Relaxed crystal structures

AgTa2Se4 (Pmc21), relaxed in r2SCAN:
{"group": "Pmc2_1", "cell": {"a": 3.482, "b": 6.054, "c": 15.286}, "sites": [["Ta", "2a", 0, 0.3227, 0.25], ["Ta", "2b", 0.5, 0.8527, 0.2495], ["Se", "2a", 0, 0.6682, 0.1455], ["Se", "2a", 0, 0.6733, 0.3542], ["Se", "2b", 0.5, 0.1734, 0.1392], ["Se", "2b", 0.5, 0.1676, 0.3619], ["Ag", "2a", 0, 0.3819, 0.4821]]}

AgTa2Se4 (Pmm2), relaxed in r2SCAN:
{"group": "Pmm2", "cell": {"a": 3.467, "b": 8.097, "c": 6.049}, "sites": [["Ta", "1a", 0, 0, 0.3333], ["Ta", "1c", 0.5, 0, 0.8789], ["Se", "2g", 0, 0.1932, 0.6862], ["Se", "2h", 0.5, 0.2132, 0.191], ["Ag", "1b", 0, 0.5, 0.6758]]}

Pd5AgSe (P4/mmm), relaxed in r2SCAN:
{"group": "P4/mmm", "cell": {"a": 4.005, "c": 7.071}, "sites": [["Pd", "1a", 0, 0, 0], ["Pd", "4i", 0, 0.5, 0.2825], ["Ag", "1c", 0.5, 0.5, 0], ["Se", "1b", 0, 0, 0.5]]}

Ta4AgSe2 (I4/mmm), relaxed in r2SCAN:
{"group": "I4/mmm", "cell": {"a": 3.396, "c": 22.298}, "sites": [["Ag", "2a", 0, 0, 0], ["Se", "4e", 0, 0, 0.4116], ["Ta", "4e", 0, 0, 0.1431], ["Ta", "4e", 0, 0, 0.2837]]}

Zr4AgSe2 (I4/mmm), relaxed in r2SCAN:
{"group": "I4/mmm", "cell": {"a": 3.577, "c": 23.854}, "sites": [["Ag", "2a", 0, 0, 0], ["Zr", "4e", 0, 0, 0.4305], ["Zr", "4e", 0, 0, 0.1505], ["Se", "4e", 0, 0, 0.3074]]}

Y5Pt7Se2 (I4/mmm), relaxed in r2SCAN:
{"group": "I4/mmm", "cell": {"a": 4.103, "c": 34.013}, "sites": [["Y", "2a", 0, 0, 0], ["Pt", "2b", 0, 0, 0.5], ["Pt", "8g", 0, 0.5, 0.0609], ["Y", "4e", 0, 0, 0.1228], ["Pt", "4e", 0, 0, 0.3821], ["Se", "4e", 0, 0, 0.2124], ["Y", "4e", 0, 0, 0.3024]]}

YSe2 (P4/nmm), relaxed in r2SCAN:
{"group": "P4/nmm", "origin": 2, "cell": {"a": 4.069, "c": 8.32}, "sites": [["Y", "2c", 0.25, 0.25, 0.2736], ["Se", "2a", 0.75, 0.25, 0], ["Se", "2c", 0.25, 0.25, 0.6303]]}

Y2Ir2Se (I4/mmm), relaxed in r2SCAN:
{"group": "I4/mmm", "cell": {"a": 4.151, "c": 25.019}, "sites": [["Ir", "4c", 0, 0.5, 0], ["Y", "4e", 0, 0, 0.0826], ["Ir", "4e", 0, 0, 0.4325], ["Se", "4e", 0, 0, 0.1994], ["Y", "4e", 0, 0, 0.3236]]}

Y3B12Se2 (I4/mmm), relaxed in r2SCAN:
{"group": "I4/mmm", "cell": {"a": 4.073, "c": 27.072}, "sites": [["Y", "2a", 0, 0, 0], ["Y", "4e", 0, 0, 0.1397], ["Se", "4e", 0, 0, 0.3062], ["B", "4e", 0, 0, 0.4699], ["B", "4e", 0, 0, 0.3791], ["B", "16n", 0, 0.302, 0.4248]]}

Y3B10Se2 (I4/mmm), no spin, relaxed in r2SCAN:
{"group": "I4/mmm", "cell": {"a": 4.071, "c": 23.686}, "sites": [["Y", "2a", 0, 0, 0], ["Y", "4e", 0, 0, 0.1658], ["Se", "4e", 0, 0, 0.2924], ["B", "4e", 0, 0, 0.4653], ["B", "16n", 0, 0.306, 0.4168]]}

Y3Pt5Se (I4/mmm), relaxed in r2SCAN:
{"group": "I4/mmm", "cell": {"a": 4.095, "c": 42.372}, "sites": [["Pt", "4c", 0, 0.5, 0], ["Y", "4e", 0, 0, 0.0485], ["Pt", "4e", 0, 0, 0.4514], ["Pt", "8g", 0, 0.5, 0.0974], ["Y", "4e", 0, 0, 0.1472], ["Pt", "4e", 0, 0, 0.3563], ["Se", "4e", 0, 0, 0.2198], ["Y", "4e", 0, 0, 0.2923]]}

Y3Pt5Se (Pmmn), relaxed in r2SCAN:
{"group": "Pmmn", "origin": 2, "cell": {"a": 3.979, "b": 4.099, "c": 21.72}, "sites": [["Pt", "2b", 0.25, 0.75, 0.0009], ["Y", "2a", 0.25, 0.25, 0.0931], ["Pt", "2a", 0.25, 0.25, 0.8907], ["Pt", "2b", 0.25, 0.75, 0.7916], ["Y", "2b", 0.25, 0.75, 0.22], ["Pt", "2a", 0.25, 0.25, 0.3107], ["Pt", "2a", 0.25, 0.25, 0.6889], ["Y", "2b", 0.25, 0.75, 0.5858], ["Se", "2b", 0.25, 0.75, 0.4454]]}

Y3Pt5Se (P4/nmm), relaxed in r2SCAN:
{"group": "P4/nmm", "origin": 2, "cell": {"a": 4.088, "c": 21.317}, "sites": [["Pt", "2a", 0.75, 0.25, 0], ["Y", "2c", 0.25, 0.25, 0.0977], ["Pt", "2c", 0.25, 0.25, 0.9008], ["Pt", "4f", 0.75, 0.25, 0.1966], ["Y", "2c", 0.25, 0.25, 0.2961], ["Pt", "2c", 0.25, 0.25, 0.7117], ["Se", "2c", 0.25, 0.25, 0.44], ["Y", "2c", 0.25, 0.25, 0.5843]]}
